Relaxed structures from a DFT study of Mg on Co's site at the prismatic ⟨a⟩ edge dislocation in Co (P63/mmc)

They can include metastable forms and reference structures, such as a clean host or a free molecule. Learned potentials proposed many of the starting structures, and made any amorphous part.

The defect in the dipole's cell (Co647Mg, net moment 1070.3 μB), relaxed in RPBE with the first 418 atoms held:
648
Lattice="34.2018 0 0 1.196 26.1624 0 0 0 8.156" pbc="T T T"
Co 17.907 1.325 0.001
Co 15.282 1.448 0.001
Co 33.582 1.363 0.001
Co 2.027 1.491 0.001
Co 4.681 1.609 0.001
Co 12.645 1.569 0.001
Co 7.336 1.68 0.001
Co 10.004 1.654 0.001
Co 19.279 3.416 0.001
Co 32.184 3.433 0.001
Co 0.604 3.548 0.001
Co 16.681 3.523 0.001
Co 14.055 3.643 0.001
Co 3.256 3.677 0.001
Co 5.948 3.788 0.001
Co 8.689 3.794 0.001
Co 11.393 3.764 0.001
Co 20.625 5.539 0.001
Co 23.17 5.476 0.001
Co 25.712 5.454 0
Co 28.258 5.478 0
Co 30.814 5.542 0
Co 18.069 5.632 0.001
Co 33.387 5.639 0
Co 15.489 5.74 0.001
Co 1.791 5.756 0
Co 4.462 5.893 0
Co 12.86 5.859 0.001
Co 7.307 5.96 0.001
Co 10.089 5.976 0.001
Co 24.451 7.643 0
Co 26.961 7.641 0
Co 21.945 7.691 0.001
Co 29.471 7.686 0
Co 19.448 7.778 0.001
Co 31.973 7.774 0
Co 16.964 7.889 0.001
Co 34.456 7.896 0.001
Co 14.511 8.026 0.001
Co 2.693 8.055 0.001
Co 12.108 8.194 0.001
Co 5.075 8.252 0.001
Co 7.418 8.374 0.002
Co 9.756 8.363 0.001
Co 25.699 9.824 0
Co 28.177 9.848 0
Co 20.755 9.941 0.001
Co 23.222 9.857 0
Co 30.647 9.928 0
Co 33.101 10.05 0.001
Co 18.301 10.056 0.001
Co 1.332 10.203 0.001
Co 15.864 10.191 0.001
Co 13.442 10.341 0.001
Co 3.75 10.373 0.001
Co 6.172 10.517 0.001
Co 11.025 10.488 0.001
Co 8.597 10.565 0.001
Co 19.579 12.227 0.001
Co 17.148 12.363 0.001
Co 34.24 12.359 0.001
Co 2.466 12.515 0.001
Co 14.72 12.501 0.001
Co 4.905 12.645 0.001
Co 12.286 12.629 0.001
Co 7.365 12.718 0.001
Co 9.833 12.71 0.001
Co 18.404 14.535 0.001
Co 1.202 14.665 0.001
Co 15.973 14.668 0.001
Co 3.648 14.791 0.001
Co 13.531 14.785 0.001
Co 6.114 14.875 0.001
Co 8.594 14.902 0.001
Co 11.071 14.87 0.001
Co 17.246 16.829 0.001
Co 2.369 16.935 0.001
Co 14.794 16.94 0.001
Co 4.845 17.024 0.001
Co 12.322 17.026 0.001
Co 7.337 17.072 0.001
Co 9.833 17.072 0.001
Co 16.109 19.079 0.001
Co 3.535 19.158 0.001
Co 6.054 19.223 0.001
Co 8.577 19.248 0.001
Co 11.097 19.229 0.001
Co 13.61 19.169 0.001
Co 4.732 21.344 0.001
Co 14.95 21.284 0.001
Co 7.291 21.399 0.001
Co 9.845 21.406 0.001
Co 12.396 21.365 0.001
Co 3.377 23.429 0.001
Co 16.319 23.366 0.001
Co 5.975 23.517 0.001
Co 11.141 23.542 0.001
Co 13.726 23.47 0.001
Co 8.561 23.56 0.001
Co 17.711 25.425 0.001
Co 1.986 25.481 0.001
Co 15.089 25.548 0.001
Co 4.62 25.599 0.001
Co 12.473 25.646 0.001
Co 7.243 25.683 0.001
Co 9.857 25.705 0.001
Co 16.566 0.744 2.04
Co 0.731 0.806 2.04
Co 3.376 0.924 2.04
Co 13.939 0.867 2.04
Co 6.025 1.021 2.04
Co 8.662 1.047 2.04
Co 11.309 0.97 2.04
Co 20.552 2.698 2.04
Co 30.901 2.732 2.04
Co 17.96 2.802 2.04
Co 33.513 2.845 2.04
Co 15.352 2.922 2.04
Co 1.942 2.969 2.04
Co 12.724 3.042 2.04
Co 4.597 3.087 2.04
Co 10.064 3.137 2.04
Co 7.308 3.195 2.04
Co 21.884 4.802 2.04
Co 24.435 4.759 2.039
Co 26.988 4.764 2.04
Co 29.547 4.817 2.04
Co 19.329 4.884 2.04
Co 32.116 4.905 2.04
Co 0.498 5.011 2.04
Co 16.766 4.986 2.04
Co 3.113 5.12 2.04
Co 14.178 5.092 2.04
Co 5.794 5.2 2.04
Co 8.76 5.176 2.04
Co 11.54 5.184 2.04
Co 23.183 6.936 2.039
Co 25.704 6.915 2.039
Co 28.227 6.94 2.039
Co 20.671 6.998 2.04
Co 30.746 7.003 2.039
Co 18.172 7.089 2.04
Co 33.251 7.098 2.04
Co 1.523 7.213 2.04
Co 15.695 7.195 2.04
Co 3.937 7.349 2.04
Co 13.263 7.314 2.04
Co 10.896 7.438 2.04
Co 6.281 7.463 2.041
Co 8.582 7.479 2.041
Co 21.96 9.141 2.04
Co 24.448 9.093 2.039
Co 26.944 9.091 2.039
Co 29.437 9.137 2.039
Co 19.489 9.227 2.04
Co 31.914 9.225 2.04
Co 17.037 9.339 2.04
Co 34.367 9.346 2.04
Co 2.593 9.495 2.04
Co 14.605 9.47 2.04
Co 12.192 9.616 2.04
Co 5.001 9.655 2.04
Co 9.791 9.741 2.04
Co 7.399 9.761 2.041
Co 20.752 11.383 2.04
Co 18.31 11.501 2.04
Co 33.081 11.494 2.04
Co 1.31 11.644 2.04
Co 15.879 11.634 2.04
Co 3.734 11.798 2.04
Co 13.454 11.774 2.04
Co 6.161 11.919 2.04
Co 11.028 11.897 2.04
Co 8.596 11.958 2.04
Co 17.136 13.806 2.04
Co 14.705 13.942 2.04
Co 2.472 13.952 2.04
Co 4.911 14.076 2.04
Co 7.362 14.142 2.04
Co 9.819 14.136 2.04
Co 12.267 14.062 2.04
Co 15.982 16.112 2.04
Co 3.635 16.233 2.04
Co 13.528 16.227 2.04
Co 6.105 16.314 2.04
Co 8.584 16.34 2.04
Co 11.061 16.309 2.04
Co 14.834 18.39 2.04
Co 4.811 18.475 2.04
Co 7.321 18.523 2.04
Co 9.83 18.522 2.04
Co 12.336 18.475 2.04
Co 16.21 20.536 2.04
Co 3.465 20.619 2.04
Co 13.654 20.628 2.04
Co 6.022 20.685 2.04
Co 8.568 20.71 2.04
Co 11.11 20.689 2.04
Co 4.695 22.818 2.04
Co 12.416 22.836 2.04
Co 14.999 22.752 2.04
Co 7.276 22.873 2.04
Co 9.846 22.879 2.04
Co 16.37 24.843 2.04
Co 3.33 24.912 2.04
Co 5.953 25.005 2.04
Co 8.555 25.049 2.04
Co 11.148 25.03 2.04
Co 13.756 24.95 2.04
Co 17.907 1.325 4.079
Co 15.282 1.448 4.079
Co 33.582 1.363 4.079
Co 2.027 1.491 4.079
Co 4.681 1.609 4.079
Co 12.645 1.569 4.079
Co 7.336 1.68 4.079
Co 10.004 1.654 4.079
Co 19.279 3.416 4.079
Co 32.184 3.433 4.079
Co 0.604 3.548 4.078
Co 16.681 3.523 4.079
Co 14.055 3.643 4.079
Co 3.256 3.677 4.079
Co 5.948 3.788 4.079
Co 8.689 3.794 4.079
Co 11.393 3.764 4.079
Co 20.625 5.539 4.079
Co 23.17 5.476 4.079
Co 25.712 5.454 4.078
Co 28.258 5.478 4.078
Co 30.814 5.542 4.078
Co 18.069 5.632 4.079
Co 33.387 5.639 4.078
Co 15.489 5.74 4.079
Co 1.791 5.756 4.078
Co 4.462 5.893 4.078
Co 12.86 5.859 4.079
Co 7.307 5.96 4.079
Co 10.089 5.976 4.079
Co 24.451 7.643 4.078
Co 26.961 7.641 4.078
Co 21.945 7.691 4.079
Co 29.471 7.686 4.078
Co 19.448 7.778 4.079
Co 31.973 7.774 4.078
Co 16.964 7.889 4.079
Co 34.456 7.897 4.079
Co 14.511 8.026 4.079
Co 2.693 8.055 4.079
Co 12.108 8.194 4.079
Co 5.075 8.252 4.079
Co 7.418 8.374 4.08
Co 9.756 8.363 4.079
Co 25.699 9.824 4.078
Co 28.177 9.848 4.078
Co 20.755 9.941 4.079
Co 23.222 9.857 4.078
Co 30.647 9.928 4.078
Co 33.101 10.05 4.079
Co 18.301 10.056 4.079
Co 1.332 10.203 4.079
Co 15.864 10.191 4.079
Co 13.442 10.341 4.079
Co 3.75 10.373 4.079
Co 6.172 10.517 4.079
Co 11.025 10.488 4.079
Co 8.597 10.565 4.079
Co 19.579 12.227 4.079
Co 17.148 12.363 4.079
Co 34.24 12.359 4.079
Co 2.466 12.515 4.079
Co 14.72 12.501 4.079
Co 4.905 12.645 4.079
Co 12.286 12.629 4.079
Co 7.365 12.718 4.079
Co 9.833 12.71 4.079
Co 18.404 14.535 4.079
Co 1.202 14.665 4.079
Co 15.973 14.668 4.079
Co 3.648 14.791 4.079
Co 13.531 14.785 4.079
Co 6.114 14.875 4.079
Co 8.594 14.902 4.079
Co 11.071 14.87 4.079
Co 17.246 16.829 4.079
Co 2.369 16.935 4.079
Co 14.794 16.94 4.079
Co 4.845 17.024 4.079
Co 12.322 17.026 4.079
Co 7.337 17.072 4.079
Co 9.833 17.072 4.079
Co 16.109 19.079 4.079
Co 3.535 19.158 4.079
Co 6.054 19.223 4.079
Co 8.577 19.248 4.079
Co 11.097 19.229 4.079
Co 13.61 19.169 4.079
Co 4.732 21.344 4.079
Co 14.95 21.284 4.079
Co 7.291 21.399 4.079
Co 9.845 21.406 4.079
Co 12.396 21.365 4.079
Co 3.377 23.429 4.079
Co 16.319 23.366 4.079
Co 5.975 23.517 4.079
Co 11.141 23.542 4.079
Co 13.726 23.47 4.079
Co 8.561 23.56 4.079
Co 17.711 25.425 4.079
Co 1.986 25.481 4.079
Co 15.089 25.548 4.079
Co 4.62 25.599 4.079
Co 12.473 25.646 4.079
Co 7.243 25.683 4.079
Co 9.857 25.705 4.079
Co 16.566 0.744 6.118
Co 0.731 0.806 6.118
Co 3.376 0.924 6.118
Co 13.939 0.867 6.118
Co 6.025 1.021 6.118
Co 8.662 1.047 6.118
Co 11.309 0.97 6.118
Co 20.552 2.698 6.118
Co 30.901 2.732 6.118
Co 17.96 2.802 6.118
Co 33.513 2.845 6.118
Co 15.352 2.922 6.118
Co 1.942 2.969 6.118
Co 12.724 3.042 6.118
Co 4.597 3.087 6.118
Co 10.064 3.137 6.118
Co 7.308 3.195 6.118
Co 21.884 4.802 6.118
Co 24.435 4.759 6.117
Co 26.988 4.764 6.118
Co 29.547 4.817 6.118
Co 19.329 4.884 6.118
Co 32.116 4.905 6.118
Co 0.498 5.011 6.118
Co 16.766 4.986 6.118
Co 3.113 5.12 6.118
Co 14.178 5.092 6.118
Co 5.794 5.2 6.118
Co 8.76 5.176 6.118
Co 11.54 5.184 6.118
Co 23.183 6.936 6.117
Co 25.704 6.915 6.117
Co 28.227 6.94 6.117
Co 20.671 6.998 6.118
Co 30.746 7.003 6.117
Co 18.172 7.089 6.118
Co 33.251 7.098 6.118
Co 1.523 7.213 6.118
Co 15.695 7.195 6.118
Co 3.937 7.349 6.118
Co 13.263 7.314 6.118
Co 10.896 7.438 6.118
Co 6.281 7.463 6.119
Co 8.582 7.479 6.119
Co 21.96 9.141 6.118
Co 24.448 9.093 6.117
Co 26.944 9.091 6.117
Co 29.437 9.137 6.117
Co 19.489 9.227 6.118
Co 31.914 9.225 6.118
Co 17.037 9.339 6.118
Co 34.367 9.346 6.118
Co 2.593 9.495 6.118
Co 14.605 9.47 6.118
Co 12.192 9.616 6.118
Co 5.001 9.655 6.118
Co 9.791 9.741 6.118
Co 7.399 9.761 6.119
Co 20.752 11.383 6.118
Co 18.31 11.501 6.118
Co 33.081 11.494 6.118
Co 1.31 11.644 6.118
Co 15.879 11.634 6.118
Co 3.734 11.798 6.118
Co 13.454 11.774 6.118
Co 6.161 11.919 6.118
Co 11.028 11.897 6.118
Co 8.596 11.958 6.118
Co 17.136 13.806 6.118
Co 14.705 13.942 6.118
Co 2.472 13.952 6.118
Co 4.911 14.076 6.118
Co 7.362 14.142 6.118
Co 9.819 14.136 6.118
Co 12.267 14.062 6.118
Co 15.982 16.112 6.118
Co 3.635 16.233 6.118
Co 13.528 16.227 6.118
Co 6.105 16.314 6.118
Co 8.584 16.34 6.118
Co 11.061 16.309 6.118
Co 14.834 18.39 6.118
Co 4.811 18.475 6.118
Co 7.321 18.523 6.118
Co 9.83 18.522 6.118
Co 12.336 18.475 6.118
Co 16.21 20.536 6.118
Co 3.465 20.619 6.118
Co 13.654 20.628 6.118
Co 6.022 20.685 6.118
Co 8.568 20.71 6.118
Co 11.11 20.689 6.118
Co 4.695 22.818 6.118
Co 12.416 22.836 6.118
Co 14.999 22.752 6.118
Co 7.276 22.873 6.118
Co 9.846 22.879 6.118
Co 16.37 24.843 6.118
Co 3.33 24.912 6.118
Co 5.953 25.005 6.118
Co 8.555 25.049 6.118
Co 11.148 25.03 6.118
Co 13.756 24.95 6.118
Co 23.138 1.121 0.001
Co 25.721 1.087 0.001
Co 28.308 1.132 0.001
Co 20.513 1.229 0
Co 30.948 1.252 0
Co 21.869 3.327 0.001
Co 24.437 3.278 0
Co 26.998 3.282 0
Co 29.575 3.336 0.001
Co 24.463 12.031 0
Co 26.919 12.02 0
Co 22.016 12.11 0.001
Co 29.372 12.081 0
Co 31.811 12.203 0
Co 23.258 14.279 0.001
Co 20.831 14.399 0.001
Co 30.552 14.357 0.001
Co 32.975 14.51 0.001
Co 24.501 16.439 0.004
Co 29.292 16.499 0.003
Co 22.096 16.562 -0.001
Co 19.681 16.698 0.001
Co 34.123 16.809 0.001
Co 23.405 18.729 0.007
Co 30.377 18.795 0.008
Co 21.023 18.855 0.002
Co 32.782 18.943 0.001
Co 18.583 18.968 0.001
Co 1.043 19.061 0.001
Co 22.625 20.984 -0.001
Co 31.233 21.037 0.001
Co 20.053 21.077 0.001
Co 17.499 21.183 0.001
Co 33.809 21.152 0.001
Co 2.172 21.259 0.001
Co 26.929 22.783 0.033
Co 21.498 23.15 -0.001
Co 32.367 23.204 -0.001
Co 18.904 23.255 0.001
Co 34.977 23.322 0.001
Co 25.618 25.064 0
Co 28.223 25.073 0
Co 22.935 25.218 0.001
Co 30.914 25.244 0.001
Co 20.317 25.318 0
Co 33.556 25.364 0.001
Co 24.42 0.436 2.04
Co 27.025 0.448 2.04
Co 21.791 0.535 2.04
Co 19.18 0.63 2.04
Co 29.664 0.57 2.04
Co 32.295 0.685 2.04
Co 23.143 2.616 2.04
Co 25.717 2.589 2.04
Co 28.296 2.633 2.04
Co 23.211 11.299 2.039
Co 25.686 11.262 2.039
Co 28.168 11.285 2.039
Co 30.636 11.366 2.039
Co 26.918 13.442 2.039
Co 22.001 13.546 2.039
Co 24.449 13.457 2.039
Co 29.381 13.508 2.039
Co 31.82 13.642 2.04
Co 19.566 13.67 2.04
Co 34.248 13.797 2.04
Co 25.693 15.595 2.039
Co 28.123 15.627 2.039
Co 23.269 15.699 2.039
Co 20.849 15.835 2.04
Co 30.541 15.785 2.039
Co 32.959 15.95 2.04
Co 18.422 15.978 2.04
Co 1.188 16.105 2.04
Co 26.896 17.723 2.039
Co 24.569 17.842 2.039
Co 29.222 17.915 2.039
Co 22.19 17.99 2.04
Co 19.776 18.143 2.04
Co 31.613 18.095 2.04
Co 17.315 18.274 2.04
Co 34.044 18.256 2.04
Co 2.317 18.382 2.04
Co 23.978 20.197 2.04
Co 21.346 20.305 2.04
Mg 26.935 20.273 2.04
Co 29.908 20.266 2.04
Co 18.758 20.419 2.04
Co 32.528 20.394 2.04
Co 35.112 20.516 2.04
Co 22.793 22.423 2.04
Co 25.416 22.427 2.04
Co 28.444 22.442 2.04
Co 20.183 22.527 2.04
Co 31.079 22.49 2.04
Co 17.585 22.645 2.04
Co 33.695 22.611 2.04
Co 2.1 22.728 2.04
Co 26.922 24.437 2.04
Co 24.224 24.533 2.04
Co 21.597 24.614 2.04
Co 29.624 24.563 2.04
Co 18.983 24.725 2.04
Co 32.269 24.677 2.04
Co 34.902 24.8 2.04
Co 26.929 22.782 4.047
Co 23.138 1.121 4.079
Co 25.721 1.087 4.078
Co 28.308 1.132 4.079
Co 20.513 1.229 4.08
Co 30.948 1.252 4.08
Co 21.869 3.327 4.079
Co 24.437 3.278 4.079
Co 26.998 3.282 4.079
Co 29.575 3.336 4.079
Co 24.463 12.031 4.079
Co 26.919 12.02 4.078
Co 22.016 12.11 4.079
Co 29.372 12.081 4.079
Co 31.811 12.203 4.078
Co 25.689 14.208 4.079
Co 28.124 14.237 4.08
Co 23.257 14.279 4.078
Co 20.831 14.399 4.079
Co 30.552 14.357 4.077
Co 32.975 14.51 4.079
Co 24.501 16.439 4.075
Co 26.895 16.394 4.088
Co 29.292 16.498 4.075
Co 22.096 16.562 4.08
Co 19.681 16.698 4.079
Co 31.7 16.658 4.08
Co 34.123 16.809 4.079
Co 23.405 18.729 4.072
Co 25.733 18.678 4.11
Co 28.037 18.695 4.114
Co 30.377 18.795 4.071
Co 21.023 18.855 4.078
Co 32.782 18.943 4.079
Co 18.583 18.968 4.079
Co 1.043 19.061 4.079
Co 25.194 20.942 4.12
Co 28.662 20.94 4.124
Co 22.625 20.984 4.081
Co 31.233 21.037 4.08
Co 20.053 21.077 4.079
Co 17.499 21.183 4.079
Co 33.809 21.152 4.079
Co 2.172 21.259 4.079
Co 21.498 23.15 4.081
Co 24.11 23.065 4.089
Co 29.739 23.085 4.088
Co 32.367 23.204 4.081
Co 18.904 23.255 4.079
Co 34.977 23.322 4.079
Co 25.618 25.064 4.08
Co 28.223 25.073 4.08
Co 22.935 25.218 4.079
Co 30.914 25.244 4.079
Co 20.317 25.318 4.08
Co 33.556 25.364 4.079
Co 24.423 0.432 6.118
Co 27.023 0.444 6.118
Co 21.797 0.527 6.118
Co 19.182 0.628 6.118
Co 29.658 0.562 6.118
Co 32.293 0.683 6.118
Co 23.143 2.614 6.118
Co 25.717 2.588 6.118
Co 28.296 2.631 6.118
Co 23.211 11.299 6.117
Co 25.687 11.264 6.117
Co 28.168 11.287 6.117
Co 30.635 11.367 6.117
Co 26.918 13.445 6.117
Co 22.001 13.544 6.118
Co 24.451 13.461 6.117
Co 29.38 13.512 6.117
Co 31.821 13.64 6.118
Co 19.566 13.67 6.118
Co 34.248 13.797 6.118
Co 25.694 15.608 6.117
Co 28.122 15.643 6.117
Co 23.265 15.691 6.117
Co 20.847 15.835 6.118
Co 30.546 15.777 6.117
Co 32.962 15.949 6.118
Co 18.421 15.978 6.118
Co 1.188 16.105 6.118
Co 24.543 17.812 6.117
Co 26.893 17.808 6.117
Co 29.247 17.887 6.117
Co 22.185 17.993 6.118
Co 19.773 18.143 6.118
Co 31.618 18.098 6.118
Co 17.315 18.275 6.118
Co 34.046 18.256 6.118
Co 2.317 18.383 6.118
Co 24.004 20.163 6.118
Co 29.903 20.234 6.118
Co 21.346 20.305 6.118
Co 26.93 20.295 6.118
Co 18.759 20.42 6.118
Co 32.53 20.394 6.118
Co 35.112 20.516 6.118
Co 22.814 22.413 6.118
Co 25.501 22.366 6.118
Co 28.365 22.378 6.118
Co 20.187 22.526 6.118
Co 31.06 22.481 6.118
Co 17.586 22.645 6.118
Co 33.692 22.611 6.118
Co 2.099 22.728 6.118
Co 26.924 24.422 6.118
Co 24.237 24.522 6.118
Co 21.604 24.61 6.118
Co 29.612 24.553 6.118
Co 18.985 24.725 6.118
Co 32.263 24.674 6.118
Co 34.901 24.799 6.118
Co 26.895 16.394 8.146
Co 25.733 18.678 8.123
Co 28.037 18.695 8.12
Co 25.194 20.942 8.116
Co 28.662 20.941 8.112
Co 24.11 23.065 8.148
Co 29.739 23.086 8.148
Co 25.689 14.208 8.155
Co 28.124 14.237 8.154
Co 31.7 16.658 8.155
